Relaxed structures: amorphous Fe66Co24B10

A learned potential made each cell by melting and quenching, and DFT then relaxed it at 0 K.

A cell of the glass, with its volume free (10 B, 24 Co and 66 Fe atoms), relaxed in r2SCAN:
100
Lattice="10.3642 0 0 0 10.3642 0 0 0 10.3642" pbc="T T T"
Co 10.262 9.284 0.343
Fe 9.206 1.425 0.361
Fe 2.923 1.287 0.495
Fe 0.969 3.166 0.52
Co 2.229 9.31 0.487
Fe 7.888 9.565 0.489
Co 2.357 5.343 0.566
Co 6.919 5.796 0.665
Co 9.161 7.074 0.717
Fe 5.593 7.907 0.684
Fe 8.709 4.163 0.971
Fe 6.906 1.626 1.141
Fe 3.683 3.756 1.531
Fe 0.709 0.639 1.638
Co 3.417 7.206 1.557
Co 0.235 5.529 1.68
Fe 4.069 9.384 1.87
Fe 6.143 3.704 1.973
Fe 4.64 1.514 2.28
B 1.621 4.247 2.317
Fe 7.485 7.6 2.338
Fe 6.427 9.961 2.309
Fe 1.097 7.921 2.379
Fe 2.243 2.307 2.609
Co 10.125 3.191 2.615
Fe 5.371 5.822 2.555
Fe 9.343 9.25 2.629
B 9.509 6.962 2.694
Fe 8.651 1.168 2.767
B 7.935 3.16 2.918
Co 2.489 0.002 3.1
Fe 8.198 5.305 3.073
Fe 2.63 5.856 3.213
Fe 5.376 8.032 3.444
Fe 0.461 1.358 3.924
Fe 6.606 1.658 3.899
Co 4.119 3.8 4.041
Fe 0.186 5.534 4.054
Fe 4.719 10.252 4.177
Co 1.668 3.705 4.343
Fe 3.188 8.177 4.3
B 1.294 7.271 4.457
Fe 7.376 9.319 4.491
Fe 0.873 9.433 4.54
Fe 6.534 4.107 4.617
Co 6.957 6.736 4.611
Fe 9.408 7.627 4.615
Fe 8.993 3.079 4.834
Fe 2.72 1.481 4.958
Fe 4.654 6.139 5
Co 9.103 0.524 5.126
Fe 4.822 2.065 5.638
Fe 2.347 5.847 5.648
B 5.997 0.266 5.694
Fe 8.579 5.339 5.817
Co 0.764 2.283 5.997
B 4.841 4.227 5.979
Co 0.508 4.582 6.248
Fe 5.653 8.508 6.179
Fe 7.11 1.953 6.311
Fe 3.511 9.904 6.298
Fe 1.622 8.085 6.395
Co 2.902 3.686 6.526
Fe 9.761 9.118 6.64
Fe 6.286 5.658 6.706
Fe 7.861 7.56 6.767
Fe 7.642 10.066 6.9
Co 1.178 0.278 7.009
Co 3.748 7.534 7.089
Fe 9.3 1.748 7.253
Fe 10.186 6.625 7.276
Co 7.623 3.795 7.486
Fe 5.359 0.543 7.714
Fe 3.106 1.715 7.725
B 9.53 4.563 7.711
Co 4.201 5.352 7.719
Fe 5.248 3.2 7.826
Fe 0.949 3.204 8.107
Fe 1.962 5.933 8.166
B 4.849 8.845 8.308
Fe 1.076 8.744 8.607
B 6.18 4.959 8.655
Co 5.88 6.993 8.724
Co 9.303 10.358 8.74
Fe 6.816 9.118 8.816
Fe 3.16 9.914 8.791
Fe 8.185 5.764 8.862
Fe 9.086 8.062 8.894
Co 7.23 1.321 8.989
Fe 9.234 3.164 9.184
Fe 2.951 3.696 9.282
Fe 0.994 0.988 9.37
Fe 3.535 7.463 9.53
Fe 0.065 5.235 9.622
Fe 6.929 3.53 9.879
Fe 4.903 2.352 10.124
B 7.42 7.544 10.108
Fe 4.766 5.129 10.194
Co 1.17 7.209 10.331
Fe 5.2 10.301 10.276

A cell of the glass, with its volume free (10 B, 24 Co and 66 Fe atoms), relaxed in r2SCAN:
100
Lattice="10.3705 0 0 0 10.3705 0 0 0 10.3705" pbc="T T T"
Co 3.85 3.062 0.012
Co 9.688 7.914 0.049
Fe 0.85 9.787 0.199
Fe 1.86 1.566 0.298
Fe 0.037 3.159 0.317
Fe 6.645 4.259 0.495
Fe 9.072 5.159 0.5
Fe 4.429 0.578 0.617
Fe 1.254 5.74 0.687
Co 3.518 7.125 0.658
Fe 5.422 8.65 0.743
Fe 7.271 0.283 1.152
Fe 4.06 4.975 1.358
Co 9.648 1.186 1.531
Co 5.892 6.439 1.497
Fe 7.816 8.039 1.473
Co 1.524 8.078 1.531
Fe 5.495 2.562 1.838
Fe 2.084 3.725 1.931
Fe 8.079 3.067 2.024
Fe 9.706 9.334 2.139
B 0.912 2.059 2.185
Fe 9.982 6.759 2.163
Fe 3.389 9.301 2.211
Fe 3.235 1.613 2.379
Co 7.907 5.725 2.55
Fe 10.233 4.01 2.721
Fe 5.424 0.201 2.77
Fe 1.313 0.054 2.968
Fe 2.002 6.145 3.013
Co 5.95 4.532 3.124
Fe 4.305 7.035 3.193
Fe 6.301 8.304 3.373
Fe 7.859 10.156 3.461
Fe 3.737 4.077 3.618
Co 8.611 7.802 3.844
Co 7.11 1.994 3.867
Co 0.76 8.07 3.901
Fe 9.676 1.611 3.991
B 4.549 9.074 4.028
Fe 1.696 2.29 4.077
Fe 4.859 2.116 4.311
Fe 8.141 4.094 4.309
Fe 9.846 5.75 4.356
Co 3.494 0.324 4.522
Fe 1.599 4.468 4.727
B 10.13 3.546 4.846
Fe 6.833 6.386 4.849
Co 2.848 8.372 4.86
Fe 9.789 9.639 4.86
Co 3.75 5.847 5.158
Fe 5.873 10.325 5.22
B 8.012 0.771 5.392
Fe 5.848 3.913 5.531
Fe 1.433 6.608 5.544
Fe 1.484 0.295 5.611
Fe 5.103 7.948 5.791
Fe 7.646 8.969 5.83
B 6.61 1.881 5.877
Fe 3.292 3.042 5.883
Fe 9.375 7.227 6.146
Fe 8.575 2.722 6.185
Fe 0.846 2.497 6.349
Fe 10.156 4.742 6.645
Fe 7.728 5.218 6.733
Fe 9.63 0.561 6.834
Co 4.857 1.465 6.889
Fe 1.09 8.65 6.853
B 2.675 1.374 6.994
Fe 2.344 4.914 7.049
Fe 3.604 9.64 7.05
Fe 5.1 5.717 7.05
B 5.838 9.344 7.133
Co 3.037 7.26 7.278
Fe 7.264 0.618 7.478
B 0.794 6.467 7.466
Fe 7.043 7.393 7.489
Co 6.663 3.157 7.664
Co 9.38 8.864 7.943
Fe 4.365 3.572 8.069
Fe 1.301 0.314 8.243
Co 10.022 2.291 8.463
Fe 1.975 2.942 8.497
Fe 9.246 6.533 8.517
Fe 8.53 4.127 8.707
Fe 4.92 7.766 8.663
Fe 3.525 1.149 8.852
Fe 0.592 4.897 8.925
Co 5.446 10.087 8.959
Fe 3.059 5.547 9.246
Fe 1.333 7.576 9.193
Co 5.362 5.411 9.378
B 7.211 0.512 9.513
Fe 5.801 2.034 9.531
Co 7.471 8.825 9.454
Fe 9.26 0.307 9.602
Fe 3.107 9.177 9.77
Co 7.329 6.545 10.006
Co 8.029 2.369 10.15
B 1.994 3.942 10.282

A cell of the glass, with its volume free (10 B, 24 Co and 66 Fe atoms), relaxed in r2SCAN:
100
Lattice="10.3834 0 0 0 10.3834 0 0 0 10.3834" pbc="T T T"
Fe 7.653 6.902 0.003
Fe 4.952 7.848 0.287
Fe 3.093 1.016 0.427
Fe 2.306 7.168 0.393
Fe 4.597 5.57 0.598
Fe 0.125 5.446 0.836
Fe 9.65 2.83 1.005
Co 7.272 2.164 1.145
Co 4.191 3.222 1.137
Fe 7.445 9.372 1.141
Fe 8.104 4.805 1.239
B 9.937 9.386 1.202
Fe 1.681 3.045 1.294
Co 3.272 9.316 1.438
Fe 5.331 0.925 1.522
Fe 1.132 0.363 1.886
Fe 6.422 6.955 1.967
Fe 8.999 7.649 2.001
Fe 1.14 8.064 2.19
Co 8.916 0.556 2.305
Fe 2.203 5.435 2.316
Fe 3.823 7.236 2.583
Co 3.231 1.304 2.738
Fe 5.533 4.739 2.668
Fe 5.424 9.179 2.661
Co 0.19 2.032 3.145
Fe 10.248 4.366 3.066
Fe 7.946 3.221 3.19
Fe 7.972 5.862 3.377
Co 6.986 0.571 3.465
Fe 5.497 2.33 3.633
Co 2.516 3.472 3.594
Fe 2.964 9.455 3.749
Fe 10.297 9.512 3.662
Fe 7.726 8.61 3.932
Fe 9.948 7.078 4.193
Fe 5.767 7.137 4.252
B 4.293 3.827 4.386
Co 1.97 7.483 4.442
Co 3.808 5.732 4.489
Co 1.552 0.682 4.648
B 9.38 2.787 4.668
Co 6.501 4.7 4.782
Fe 1.345 5.3 4.778
Co 5.1 9.759 4.91
Co 3.579 1.745 5.038
Fe 0.925 2.937 5.24
Co 9.163 4.706 5.235
Fe 9.54 0.791 5.281
Fe 7.462 2.47 5.414
B 4.046 7.863 5.408
Fe 7.799 6.557 5.71
Fe 7.195 0.071 5.781
B 5.547 1.31 5.758
Fe 0.926 8.992 5.962
Fe 5.284 3.379 6.07
Fe 8.98 8.825 6.21
Fe 3.014 3.96 6.316
Fe 3.097 9.802 6.289
Fe 6.282 8.221 6.448
Fe 5.081 6.018 6.508
Fe 0.007 6.677 6.5
Fe 2.604 6.595 6.631
Fe 9.346 3.007 6.947
Fe 0.771 4.524 6.999
Co 1.437 1.841 7.248
Fe 3.964 1.792 7.276
Fe 7.298 4.581 7.253
Fe 5.559 0.067 7.629
Fe 8.552 0.835 7.59
B 7.501 9.455 7.611
Co 6.561 2.25 7.672
Fe 4.365 8.339 7.897
Fe 8.342 7.222 7.953
B 10.223 8.154 7.968
Fe 0.366 10.28 8.008
B 2.424 4.774 8.231
Fe 1.861 8.292 8.256
Fe 4.639 4.228 8.356
Co 2.952 0.166 8.585
B 9.994 1.862 8.602
Fe 6.047 6.315 8.684
Fe 0.899 6.151 8.76
Fe 3.548 6.442 8.898
Fe 2.804 2.835 9.126
Co 6.542 8.584 9.069
Fe 0.52 3.673 9.206
Fe 8.919 5.106 9.164
Fe 8.859 9.19 9.174
Fe 8.213 2.813 9.294
Fe 7.057 0.579 9.634
Fe 5.059 2 9.559
Co 1.086 1.439 9.844
B 3.272 8.761 9.751
Co 4.906 10.019 9.973
Fe 6.401 4.155 10.094
Fe 10.176 7.626 10.215
Co 2.47 4.814 10.309
Co 1.299 9.478 10.281
Co 9.349 0.691 10.364

A cell of the glass, with its volume free (10 B, 24 Co and 66 Fe atoms), relaxed in r2SCAN:
100
Lattice="10.3663 0 0 0 10.3663 0 0 0 10.3663" pbc="T T T"
Fe 5.218 7.169 0.045
Fe 7.296 6.052 0.057
Co 0.452 5.409 0.353
Fe 5.812 9.455 0.646
B 3.993 4.688 0.727
Fe 7.194 3.793 0.799
Fe 9.696 8.007 0.897
Fe 2.307 1.541 1.151
Fe 3.088 6.472 1.167
B 2.778 9.958 1.185
Fe 8.113 9.903 1.282
Fe 6.502 1.438 1.377
Fe 8.922 1.888 1.374
Fe 2.093 3.93 1.531
Co 1.674 8.349 1.573
Fe 4.731 3.042 1.742
Fe 6.919 7.648 1.9
Co 0.002 10.155 1.913
Fe 5.703 5.335 1.954
Fe 8.648 5.925 1.995
Fe 4.108 8.571 1.995
Fe 9.871 3.943 2.086
Co 4.263 0.537 2.259
Fe 1.02 6.09 2.526
Fe 0.662 1.873 2.804
Co 6.296 9.737 2.938
Fe 7.522 3.712 3.15
Fe 3.361 5.055 3.186
Fe 2.175 10.201 3.269
Fe 8.525 8.672 3.447
Fe 8.125 0.971 3.473
Fe 3.088 2.311 3.477
Co 5.053 7.087 3.475
Co 0.419 8.111 3.624
Fe 5.67 1.542 3.701
Fe 2.718 7.604 3.76
Fe 1.203 3.945 3.875
Fe 7.184 6.118 4.143
Fe 5.221 3.872 4.213
Fe 9.61 5.608 4.239
B 6.549 8.247 4.263
Fe 4.402 9.398 4.448
Fe 10.228 10.304 4.438
Fe 9.513 2.767 4.478
B 8.261 4.362 5.133
Fe 1.581 5.957 5.141
Fe 6.987 2.63 5.278
Co 4.344 5.766 5.3
Fe 3.038 3.731 5.417
Fe 6.612 10.203 5.394
Fe 1.385 1.712 5.456
Co 1.999 9.592 5.516
Fe 4.275 1.486 5.772
Fe 8.015 7.862 5.752
Co 8.692 0.915 5.901
Fe 0.212 7.872 6.01
Fe 5.612 7.688 6.105
Co 3.006 7.521 6.158
Fe 0.63 4.042 6.313
Fe 6.674 4.995 6.28
Fe 8.991 5.751 6.714
Co 4.142 9.557 6.774
Fe 8.779 3.161 6.867
Fe 10.363 10.097 7.086
Fe 4.933 3.619 7.228
Co 3.038 5.232 7.246
B 5.831 0.138 7.314
B 5.045 5.84 7.27
Fe 6.806 1.884 7.427
Co 2.299 0.561 7.551
Fe 7.777 9.539 7.566
Fe 2.51 2.951 7.7
B 8.754 7.639 7.652
Fe 1.006 6.3 7.763
B 8.706 1.093 7.929
Fe 1.957 8.668 7.927
Co 4.434 1.355 8.144
Fe 0.32 1.868 8.069
Fe 6.765 6.867 8.072
Co 3.963 7.216 8.29
Co 10.174 4.239 8.572
Fe 7.421 4.462 8.606
Fe 5.475 9.001 8.672
Co 10.055 8.531 8.798
Fe 9.251 6.341 9.191
B 2.229 1.609 9.338
Co 4.992 5.076 9.252
Fe 6.921 0.57 9.414
Fe 8.525 2.529 9.43
Fe 2.465 5.066 9.53
Co 5.828 2.734 9.584
Fe 9.41 0.178 9.719
Co 7.698 8.385 9.77
Co 3.533 3.039 9.925
Co 1.408 7.319 9.864
Fe 1.385 10.139 9.913
Co 3.398 8.727 10.029
Fe 4.252 0.725 10.299
Fe 0.61 2.777 10.323
B 8.976 4.491 10.358
